Relaxed point defects in Mg3HgS4 (P-43m)

Each is one defect in a periodic cell, named by the atoms that it adds and removes. Nearby atoms may have rearranged, and its site needn't be the most stable one. Unless it was free, the lattice is the bulk crystal's, which may come from another functional.

Na in place of one Hg atom (Hg5Mg18NaS24, charge +1), relaxed in r2SCAN:
48
Lattice="-5.7237 -5.7237 5.7237 -5.7237 5.7237 5.7237 -5.7237 0 -11.4475" pbc="T T T"
S -7.317 1.476 -7.189
Mg -8.419 -2.924 -5.925
Hg -5.728 -0.033 -5.762
Hg -11.42 0.002 -5.667
Mg -8.436 2.896 -5.547
S -7.233 -1.53 -4.315
S -9.921 1.502 -4.269
Mg -11.363 2.973 -2.97
Mg -8.549 -0.003 -2.919
Mg -2.912 0.013 -2.86
Mg -14.237 0.254 -2.822
Mg -5.571 2.74 -2.777
Mg -11.802 -2.533 -2.534
S -7.234 -4.209 -1.566
S -9.899 -1.53 -1.56
S -9.915 4.33 -1.573
S -4.256 -1.499 -1.48
S -12.622 1.511 -1.55
S -7.207 1.467 -1.493
S -15.268 -0.768 -0.758
Mg -8.619 2.899 -0.088
Mg -8.574 -2.886 -0.006
Hg -11.306 0.01 0.027
Hg -5.738 -0.042 -0.03
Na -0.542 0.012 0.035
S -15.254 0.74 0.74
S -9.966 -4.302 1.403
S -7.274 4.274 1.445
S -12.618 -1.578 1.527
S -7.252 -1.441 1.468
S -9.891 1.527 1.488
S -4.288 1.485 1.548
S -1.679 -1.596 1.635
Mg -6.132 2.547 2.588
Mg -14.081 -0.138 2.781
Mg -11.437 2.878 2.818
Mg -5.86 -2.851 2.904
Mg -2.991 -0.075 2.936
Mg -8.641 -0.032 2.905
S -7.436 -4.111 4.18
S -4.334 -1.558 4.334
S -10.018 -1.442 4.311
S -7.285 1.446 4.347
Hg -11.514 0.058 5.687
Mg -8.674 -2.82 5.767
Mg -8.706 2.84 5.815
S -7.334 -1.398 7.259
S -10.107 1.472 7.273

Na in place of one Hg atom (Hg5Mg18NaS24, charge +2, atomic moments summing to 0.6 μB), loosely relaxed in r2SCAN:
48
Lattice="-5.7237 -5.7237 5.7237 -5.7237 5.7237 5.7237 -5.7237 0 -11.4475" pbc="T T T"
S -7.297 1.47 -7.187
S -10.055 -1.565 -7.102
Mg -8.422 -2.916 -5.9
Hg -5.73 -0.04 -5.753
Hg -11.416 0.014 -5.663
Mg -8.434 2.892 -5.557
S -7.228 -1.522 -4.306
S -9.914 1.503 -4.273
Mg -11.322 2.97 -2.952
Mg -8.544 0.004 -2.918
Mg -2.953 -0.032 -2.889
Mg -14.219 0.241 -2.802
Mg -5.581 2.748 -2.785
Mg -11.774 -2.541 -2.527
S -7.219 -4.227 -1.579
S -9.878 -1.53 -1.555
S -9.905 4.353 -1.569
S -4.264 -1.504 -1.469
S -12.624 1.534 -1.536
S -7.206 1.475 -1.488
S -15.301 -0.771 -0.761
Mg -8.613 2.915 -0.091
Mg -8.56 -2.9 -0.018
Hg -11.262 0.006 0.023
Hg -5.757 -0.043 -0.038
Na -0.604 0.011 0.002
S -15.288 0.733 0.724
S -9.959 -4.293 1.407
S -12.615 -1.572 1.505
S -7.252 -1.457 1.473
S -9.878 1.54 1.481
S -4.292 1.465 1.548
S -7.255 4.281 1.452
S -1.713 -1.631 1.661
Mg -6.125 2.541 2.593
Mg -14.084 -0.138 2.761
Mg -11.434 2.876 2.809
Mg -5.818 -2.834 2.883
Mg -8.635 -0.025 2.894
Mg -3.008 -0.052 2.971
S -7.52 -4.045 4.131
S -9.999 -1.446 4.308
S -7.28 1.436 4.346
Hg -11.524 0.052 5.682
Mg -8.704 -2.78 5.84
Mg -8.725 2.804 5.784
S -7.305 -1.393 7.273
S -10.09 1.446 7.28

Na in place of one Hg atom (Hg11Mg36NaS48, charge -1), relaxed in r2SCAN:
96
Lattice="5.7237 11.4475 5.7237 5.7237 5.7237 -11.4475 -5.7237 11.4475 -5.7237" pbc="T T T"
S 1.49 15.68 -12.934
Mg 2.863 14.306 -11.45
Hg 0.003 17.176 -11.481
Mg 2.864 20.036 -11.448
S 4.234 9.957 -9.958
S 1.49 12.931 -9.96
S -1.473 15.693 -9.974
S 4.246 15.68 -9.966
S 1.486 18.652 -9.965
S 4.245 21.417 -9.969
Mg 5.754 8.574 -8.595
Mg 2.86 11.439 -8.585
Mg -0.001 14.307 -8.589
Mg 5.727 14.301 -8.583
Mg 2.868 17.167 -8.592
Mg 5.727 20.035 -8.589
Mg 2.862 22.891 -8.583
Mg 5.693 25.764 -8.597
S 4.23 7.214 -7.213
S 1.474 9.968 -7.198
S 7.205 9.977 -7.189
S -1.489 12.937 -7.217
S 4.232 12.931 -7.206
S 1.488 15.686 -7.215
S 7.207 15.678 -7.211
S 4.244 18.65 -7.212
S 1.478 21.411 -7.202
S 7.198 21.42 -7.211
S 4.233 24.367 -7.197
Mg 8.598 20.017 -5.756
Mg 2.859 8.583 -5.725
Na -5.718 11.442 -5.718
Hg -0.032 11.452 -5.723
Hg 5.722 11.453 -5.716
Mg -2.871 14.297 -5.693
Mg 2.859 14.311 -5.721
Mg 8.594 14.314 -5.693
Hg 0.009 17.177 -5.726
Hg 5.753 17.176 -5.725
Mg 2.869 20.034 -5.725
Hg 5.723 22.896 -5.729
S 1.496 18.642 -4.257
S 4.256 21.407 -4.253
S 1.488 7.208 -4.234
S -1.486 9.957 -4.235
S 4.233 9.962 -4.237
S 1.482 12.928 -4.239
S 7.191 12.918 -4.227
S -4.194 12.976 -4.194
S 9.921 15.639 -4.2
S -1.465 15.701 -4.243
S 4.246 15.688 -4.247
S 7.215 18.656 -4.233
Mg 2.864 5.715 -2.864
Mg -0.004 8.582 -2.862
Mg 5.726 8.587 -2.865
Mg 2.856 11.443 -2.856
Mg -2.872 11.475 -2.873
Mg -0.001 14.312 -2.86
Mg 5.722 14.31 -2.855
Mg 8.597 17.133 -2.874
Mg -2.86 17.164 -2.86
Mg 2.865 17.168 -2.863
Mg 0.031 20.038 -2.854
Mg 5.725 20.029 -2.864
Mg 2.85 22.857 -2.851
S 1.49 4.233 -1.49
S -1.481 7.199 -1.481
S 4.242 7.207 -1.492
S 1.482 9.955 -1.478
S -1.473 12.935 -1.473
S 4.235 12.926 -1.48
S 1.48 15.693 -1.48
S 7.196 15.682 -1.468
S 4.25 18.644 -1.491
S -1.491 18.657 -1.491
S 1.523 21.363 -1.527
Hg 0 5.692 -0.002
Mg 2.865 8.578 0.004
Hg 0.002 11.455 0.001
Hg 5.724 11.452 0.027
Mg 2.859 14.311 0.003
Mg 8.584 14.305 0.001
Hg 0.002 17.204 0
Hg 5.72 17.173 -0.003
Mg 2.851 20.042 -0.031
S 1.481 7.195 1.48
S 4.238 9.955 1.482
S 1.476 12.93 1.476
S 7.215 12.932 1.491
S 4.238 15.697 1.473
S 1.49 18.659 1.49
Mg 2.876 11.47 2.875
Mg 5.692 14.294 2.873
Mg 2.86 17.166 2.859
S 4.2 12.967 4.199
